Relaxed surfaces of TiSi5Ru4 (P4/mmm)

Miller indices refer to the conventional cell with roughly a = 4.2 Å, c = 8.0 Å. A slab's termination, or an adsorbate's site, needn't be the most stable one. Unless it was free, the lattice is the bulk crystal's, which may come from another functional.

A (112) slab (20 Ru, 25 Si and 5 Ti atoms), relaxed in r2SCAN:
50
Lattice="5.8056 0 0 0 10.0888 0 0 0 25.5448" pbc="T T F"
Si 0 2.406 7.549
Si 2.903 2.378 7.547
Ru 1.431 0.592 7.898
Ru 4.375 0.592 7.898
Ti 2.903 8.535 7.923
Si 0 8.487 8.014
Ru 1.451 6.468 8.413
Ru 4.355 6.468 8.413
Si 0 4.544 8.548
Si 2.903 4.522 8.564
Si 0 0.725 9.822
Si 2.903 0.748 9.766
Ru 1.462 8.901 10.148
Ru 4.343 8.901 10.148
Ti 0 6.749 10.379
Si 2.903 6.757 10.358
Ru 1.449 4.582 10.649
Ru 4.357 4.582 10.649
Si 0 2.67 11.082
Si 2.903 2.678 11.082
Si 0 9.155 12.096
Si 2.903 9.168 12.101
Ru 1.455 7.214 12.502
Ru 4.351 7.214 12.502
Si 0 5.077 12.772
Ti 2.903 5.077 12.772
Ru 1.455 2.941 13.042
Ru 4.351 2.941 13.042
Si 0 1 13.449
Si 2.903 0.987 13.444
Si 0 7.485 14.463
Si 2.903 7.477 14.463
Ru 1.449 5.572 14.896
Ru 4.357 5.572 14.896
Ti 0 3.406 15.166
Si 2.903 3.398 15.187
Ru 1.462 1.254 15.397
Ru 4.343 1.254 15.397
Si 0 9.43 15.723
Si 2.903 9.407 15.778
Si 0 5.611 16.997
Si 2.903 5.633 16.981
Ru 1.451 3.687 17.131
Ru 4.355 3.687 17.131
Si 0 1.668 17.531
Ti 2.903 1.62 17.622
Ru 1.431 9.563 17.647
Ru 4.375 9.563 17.647
Si 0 7.749 17.995
Si 2.903 7.777 17.998

A (001) slab (8 Ru, 10 Si and 2 Ti atoms), relaxed in r2SCAN:
20
Lattice="4.1052 0 0 0 4.1052 0 0 0 28.8722" pbc="T T F"
Si 2.053 2.053 7.095
Si 0 0 7.455
Ru 2.053 0 8.774
Ru 0 2.053 8.774
Ti 0 0 10.311
Si 2.053 2.053 10.251
Ru 2.053 0 11.923
Ru 0 2.053 11.923
Si 0 0 13.262
Si 2.053 2.053 13.27
Si 0 0 15.611
Si 2.053 2.053 15.602
Ru 2.053 0 16.95
Ru 0 2.053 16.95
Ti 0 0 18.561
Si 2.053 2.053 18.621
Ru 2.053 0 20.098
Ru 0 2.053 20.098
Si 0 0 21.417
Si 2.053 2.053 21.777

A (113) slab (24 Ru, 30 Si and 6 Ti atoms), relaxed in r2SCAN:
60
Lattice="5.8056 0 0 2.9028 11.9965 0 0 0 24.9994" pbc="T T F"
Si 5.806 1.781 7.327
Si 2.903 1.843 7.422
Si 2.903 5.747 7.443
Ti 5.806 5.822 7.384
Ru 1.448 3.721 7.492
Ru 4.358 3.721 7.492
Si 2.903 9.752 7.734
Ru 4.326 7.89 7.8
Ru 7.285 7.89 7.8
Si 5.806 9.693 7.778
Si 2.903 11.484 9.304
Si 5.806 11.458 9.309
Ru 1.457 1.413 9.359
Ru 4.348 1.413 9.359
Ti 2.903 3.62 9.487
Si 5.806 3.601 9.456
Ru 1.44 5.736 9.676
Ru 4.365 5.736 9.676
Si 2.903 7.684 9.717
Si 5.806 7.716 9.66
Ru 4.352 11.3 11.333
Ru 7.26 11.3 11.333
Si 2.903 9.308 11.379
Si 5.806 9.308 11.382
Si 2.903 1.473 11.492
Ti 5.806 1.465 11.496
Si 2.903 5.61 11.632
Si 5.806 5.623 11.635
Ru 1.446 3.612 11.659
Ru 4.36 3.612 11.659
Ru 4.36 9.198 13.341
Ru 7.252 9.198 13.341
Si 2.903 7.2 13.368
Si 5.806 7.188 13.364
Si 2.903 11.337 13.508
Ti 5.806 11.346 13.504
Si 2.903 3.502 13.62
Si 5.806 3.502 13.618
Ru 1.454 1.511 13.666
Ru 4.352 1.511 13.666
Si 2.903 5.127 15.283
Si 5.806 5.094 15.34
Ru 4.365 7.074 15.324
Ru 7.246 7.074 15.324
Ti 2.903 9.19 15.512
Si 5.806 9.209 15.544
Ru 4.348 11.397 15.641
Ru 7.263 11.397 15.641
Si 2.903 1.327 15.695
Si 5.806 1.352 15.691
Si 5.806 3.117 17.222
Ru 1.479 4.921 17.2
Ru 4.326 4.921 17.2
Si 2.903 3.058 17.265
Ru 4.358 9.089 17.507
Ru 7.253 9.089 17.507
Ti 5.806 6.988 17.616
Si 2.903 7.063 17.556
Si 2.903 10.967 17.577
Si 5.806 11.029 17.672
